Relaxed point defects in Cu2HgSnS4 (I-42m)

Each is one defect in a periodic cell, named by the atoms that it adds and removes. Nearby atoms may have rearranged, and its site needn't be the most stable one. Unless it was free, the lattice is the bulk crystal's, which may come from another functional.

One Cu vacancy (Cu11Hg6S24Sn6), relaxed in r2SCAN:
47
Lattice="2.7934 -8.3802 -5.467 2.7934 8.3802 -5.467 8.3802 -2.7934 5.467" pbc="T T T"
Cu 5.572 -2.794 -8.209
Cu 8.361 0.001 -8.175
S 6.938 -4.249 -7.028
S 4.216 -1.36 -6.998
S 9.828 -1.34 -7.014
S 6.882 1.316 -7.041
S 4.269 4.281 -7.044
Sn 5.591 -5.559 -5.454
Hg 8.38 -2.793 -5.471
Sn 5.606 -0.012 -5.495
Hg 8.288 2.732 -5.528
Hg 2.882 2.839 -5.537
Sn 5.546 5.595 -5.489
Hg 2.849 -2.875 -5.4
Hg 13.918 -2.699 -5.395
Sn 11.164 -0.02 -5.438
S 6.926 4.267 -3.951
S 6.925 -6.94 -3.925
S 4.284 -4.278 -3.896
S 9.81 -4.273 -3.921
S 6.942 -1.336 -3.921
S 12.465 -1.319 -3.89
S 4.251 1.329 -3.946
S 9.826 1.381 -3.939
S 4.232 6.942 -3.932
Cu 5.599 -2.803 -2.755
Cu 11.152 -2.803 -2.753
Cu 5.594 2.794 -2.767
Cu 8.365 -5.607 -2.707
Cu 2.803 -0.004 -2.736
Cu 8.398 0.02 -2.742
Cu 11.173 2.817 -2.702
S 9.716 -7.05 -1.517
S 7.034 -4.14 -1.521
S 4.148 -1.453 -1.542
S 9.72 -1.445 -1.534
S 1.469 1.448 -1.527
S 7.042 1.461 -1.547
S 9.722 4.162 -1.525
Sn 8.39 -2.799 0.003
Hg 5.586 0.003 -0.001
Sn 8.392 2.796 0.002
S 9.732 -4.138 1.538
S 7.046 -1.45 1.545
S 9.727 1.428 1.527
Cu 5.585 -2.79 2.731
Cu 8.388 -0.003 2.753
